Relaxed surfaces of Li2ZrWO6 (R3)

Miller indices refer to the conventional cell with roughly a = 5.2 Å, c = 13.9 Å. A slab's termination, or an adsorbate's site, needn't be the most stable one. Unless it was free, the lattice is the bulk crystal's, which may come from another functional.

A (01-12) slab (6 Li, 18 O, 3 W and 3 Zr atoms), relaxed in PBEsol with the first 10 atoms held:
30
Lattice="5.1659 0 0 0 5.5005 0 0 0 25.3178" pbc="T T F"
O 3.648 1.962 11.259
O 4.22 4.584 11.307
Zr 2.583 0.395 11.915
W 0 3.093 11.881
O 0.837 1.323 12.25
O 1.591 3.978 12.246
O 4.521 3.09 13.622
O 3.264 0.323 13.799
Li 0 0.887 14.008
Li 2.583 3.717 14.059
O 1.579 1.38 7.387
O 1.319 4.27 7.364
Zr 0.148 2.742 8.103
O 3.728 4.018 8.209
W 2.492 5.48 8.158
O 4.033 1.094 8.27
O 1.876 5.468 9.841
O 0.71 2.731 9.954
Li 5.1 0.661 10.336
Li 2.595 3.306 10.36
O 1.065 5.049 15.005
O 1.631 2.166 15.067
W 2.555 0.693 15.718
Zr 0.003 3.507 15.788
O 4.172 1.564 16.039
O 3.38 4.416 16.047
O 1.92 0.625 17.401
O 0.621 3.328 17.571
Li 2.24 4.202 17.623
Li 0.285 1.5 17.657

A (01-12) slab (6 Li, 18 O, 3 W and 3 Zr atoms), relaxed in PBEsol with the first 14 atoms held:
30
Lattice="5.1659 0 0 0 5.5005 0 0 0 26.5365" pbc="T T F"
O 1.938 0.015 11.082
O 0.681 2.749 11.259
Li 0 0.642 11.518
Li 2.583 3.313 11.467
O 3.648 1.962 12.478
O 4.22 4.584 12.526
Zr 2.583 0.395 13.134
W 0 3.093 13.1
O 0.837 1.323 13.469
O 1.591 3.978 13.464
O 4.521 3.09 14.841
O 3.264 0.323 15.018
Li 0 0.887 15.226
Li 2.583 3.717 15.277
O 3.33 5.285 7.536
Li 5.118 0.13 7.963
O 1.343 1.347 8.672
O 1.009 4.272 8.663
W 2.525 5.429 9.104
Zr 5.125 2.753 9.433
O 4.024 1.022 9.692
O 3.442 3.791 9.755
O 1.786 2.264 16.362
O 1.215 5.014 16.384
Zr 0.049 3.395 16.634
W 2.708 0.683 16.956
O 4.306 1.69 17.32
O 3.848 4.643 17.443
Li 0.1 0.382 18.237
O 1.92 0.714 18.543

A (11-26) slab (12 Li, 36 O, 6 W and 6 Zr atoms), relaxed in PBEsol with the first 20 atoms held:
60
Lattice="7.546 0 0 -3.5365 8.2191 0 0 0 24.4044" pbc="T T F"
Li 4.183 6.67 10.944
O 5.074 2.326 10.961
Li 0.468 6.695 11.015
O 3.927 4.696 11.065
O 2.47 7.655 11.217
O 1.338 0.387 11.507
O -0.02 3.456 11.537
W -1.755 4.115 11.466
Zr 2.057 4.132 11.513
O -1.316 5.899 11.738
Li 0.468 1.825 12.737
Li 4.183 1.8 12.667
O 1.537 5.675 12.683
O 0.391 8.044 12.787
O 2.47 2.785 12.939
O 5.347 3.735 13.229
Zr -1.48 7.481 13.235
W 2.255 7.464 13.189
O 3.989 6.805 13.259
O 6.23 1.028 13.46
Li 3.736 0.042 7.541
O 1.411 3.932 7.465
O -0.124 6.119 7.487
O 3.57 5.31 7.653
Li 7.474 0.038 7.82
O 1.943 0.775 7.83
Li 2.972 2.696 7.832
O 2.145 7.441 7.982
O 4.61 1.768 8.053
W 1.657 5.614 8.06
Zr -2.037 5.593 8.209
Li 0.211 3.148 9.043
O -0.137 1.246 9.31
O -2.512 7.075 9.283
O -1.407 4.306 9.486
Zr 5.379 0.928 9.573
W 1.77 0.8 9.668
O 1.398 5.364 9.814
O 3.452 0.004 9.898
O 2.111 2.584 9.947
Li 0.116 4.733 13.676
Li 3.886 4.82 13.68
O 1.581 0.712 14.522
O 0.369 3.074 14.527
O -0.974 6.052 14.69
W 2.146 2.456 15.02
O 1.82 7.084 15.034
O 3.974 1.955 15.088
Zr 6.041 2.42 15.226
O 2.739 4.361 15.176
Li 4.3 0.396 16.291
O 6.325 1.011 16.428
Zr 2.477 5.829 16.367
O -1.632 4.078 16.484
W -1.188 5.901 16.483
Li 0.71 0.465 16.719
O 1.757 2.262 16.712
O 4.413 6.181 16.817
O -1.035 7.629 16.99
O 0.575 5.564 17.098

A (01-15) slab (20 Li, 60 O, 10 W and 10 Zr atoms), relaxed in PBEsol with the first 40 atoms held:
100
Lattice="9.1449 0 0 -2.9182 9.9112 0 0 0 26.7848" pbc="T T F"
O 2.511 2.722 11.188
O 1.052 7.678 11.188
O 7.304 0.492 11.351
O 5.845 5.448 11.351
Li 3.452 1.016 11.618
Li 1.993 5.972 11.618
Zr 0.238 0.07 11.874
Zr -1.221 5.026 11.874
O 0.707 4.484 11.952
O -0.752 9.439 11.952
O 5.337 2.244 12.214
O 3.878 7.2 12.214
O 0.411 1.941 12.574
O -1.048 6.896 12.574
Li 5.154 4.21 12.877
Li 3.695 9.166 12.877
W 1.86 3.24 12.999
W 0.401 8.196 12.999
O 3.122 4.598 13.119
O 1.663 9.553 13.119
O 7.279 4.126 13.545
O 5.819 9.081 13.545
O 2.927 1.896 13.708
O 1.468 6.851 13.708
Li 8.22 2.42 13.975
Li 6.76 7.376 13.975
Zr 5.005 1.474 14.231
Zr 3.546 6.429 14.231
O 6.934 0.932 14.309
O 5.475 5.887 14.309
O 0.96 3.648 14.571
O -0.499 8.603 14.571
O 5.179 3.344 14.931
O 3.719 8.3 14.931
Li 2.236 0.658 15.234
Li 0.777 5.614 15.234
W 6.628 4.644 15.356
W 5.169 9.6 15.356
O 0.203 1.046 15.476
O -1.256 6.002 15.476
O 0.776 0.262 7.049
O -1.02 5.184 7.219
O 3.803 4.59 7.687
Li 5.675 4.926 7.767
O 1.315 6.805 8.138
O 2.921 1.799 8.201
Li 3.485 6.399 8.153
Li 4.905 1.607 8.382
W 1.694 0.507 8.476
W 0.129 5.477 8.483
O 6.754 1.277 8.897
O 1.012 3.962 8.91
O 5.435 6.388 8.876
O -0.378 8.867 8.871
Zr 3.214 3.77 9.282
O 3.583 8.103 9.455
Li 4.755 9.612 9.477
Zr 1.698 8.538 9.585
O 5.066 3.061 9.665
O 0.539 0.899 9.823
O -0.829 5.958 9.925
O 4.687 0.47 10.159
O 3.27 5.581 10.23
W 6.333 1.919 10.545
W 4.836 6.734 10.531
Li -1.21 7.791 10.527
Li 0.484 2.833 10.574
O 7.619 3.211 10.771
O 6.014 8.232 10.755
Li 1.881 8.502 15.388
Li 3.296 3.666 15.554
O 4.519 0.447 15.978
O 2.855 5.483 15.981
O 6.282 8.274 16.017
O 7.638 3.243 16.056
O 1.119 7.319 16.591
Zr 0.46 2.816 16.749
Zr -0.869 7.787 16.732
O 2.514 2.303 16.774
O 5.819 5.057 16.951
O 4.242 9.818 16.998
O 0.611 4.82 17.337
Li 5.731 6.979 17.335
O -0.57 9.767 17.439
W 3.784 1.034 17.522
Li 6.996 1.966 17.562
W 2.045 5.921 17.74
O 4.81 2.545 18.012
O 3.977 6.711 17.968
O -0.337 1.988 18.224
O -1.72 7.086 18.235
Zr 4.721 4.583 18.598
Zr 3.363 8.619 18.582
O 4.659 0.057 18.769
O 2.703 4.564 18.819
O 1.77 7.149 19.04
Li 8.742 0.471 19.246
Li 7.173 6.103 19.735
O 4.603 9.129 19.798
O 5.813 4.938 20.007

A (10-14) slab (16 Li, 48 O, 8 W and 8 Zr atoms), relaxed in PBEsol with the first 32 atoms held:
80
Lattice="7.546 0 0 0 10.3319 0 0 0 25.9603" pbc="T T F"
Li 7.541 0 11.341
Li 7.541 5.166 11.341
Li 3.71 0 11.415
Li 3.71 5.166 11.415
Zr 1.584 2.583 11.725
Zr 1.584 7.749 11.725
W 5.318 2.583 11.775
W 5.318 7.749 11.775
O 7.053 3.228 11.928
O 7.053 8.394 11.928
O 3.455 1.902 11.96
O 3.455 7.068 11.96
O 4.601 4.101 12.848
O 4.601 9.267 12.848
O 0.865 0.946 12.98
O 0.865 6.112 12.98
O 5.533 1.746 13.57
O 5.533 6.912 13.57
O 1.748 3.575 13.665
O 1.748 8.741 13.665
Li 3.532 2.583 14.081
Li 3.532 7.749 14.081
Li 7.247 2.583 14.155
Li 7.247 7.749 14.155
W 1.309 0 14.515
Zr 5.12 0 14.465
W 1.309 5.166 14.515
Zr 5.12 5.166 14.465
O 3.043 0.645 14.668
O 6.991 4.485 14.7
O 3.043 5.811 14.668
O 6.991 9.651 14.7
O 1.349 0.94 7.532
O 2.244 8.698 8.149
O 5.86 1.87 8.171
O 2.348 3.598 8.222
O 5.848 7.047 8.17
Li 0.266 2.387 8.285
Li 3.895 2.376 8.513
Li 3.86 7.752 8.643
O 0.012 4.692 8.699
Li 0.043 7.836 8.717
O 3.476 5.857 8.874
W 1.777 10.25 8.892
Zr 5.626 5.418 8.998
Zr 5.638 0.257 9.081
O 3.579 0.549 9.152
W 1.836 5.014 9.157
O 7.433 9.666 9.16
O 1.103 6.673 9.981
O 1.122 1.578 10.124
O 4.896 8.632 10.237
O 4.883 3.552 10.257
O 1.954 9.455 10.837
O 2.028 4.403 10.852
O 5.804 6.105 10.875
O 5.803 0.959 10.963
O 0.62 1.671 15.498
O 0.623 6.674 15.504
O 4.446 3.384 15.609
O 4.29 8.649 15.566
O 1.683 4.279 16.283
O 1.378 9.65 16.321
O 5.225 0.797 16.478
O 5.105 6.016 16.504
Li 6.954 9.915 16.681
Li 3.112 10.284 17.009
Zr 1.023 2.664 17.059
Li 3.358 5.189 17.081
W 4.6 7.831 17.136
W 4.697 2.525 17.153
Zr 0.815 7.211 17.383
O 6.461 8.156 17.434
O 2.928 1.861 17.52
O 2.91 6.99 17.51
O 6.6 2.726 17.592
Li 6.174 4.916 17.917
O 4.454 3.895 18.279
O 0.263 5.718 18.287
O 4.139 9.095 18.274
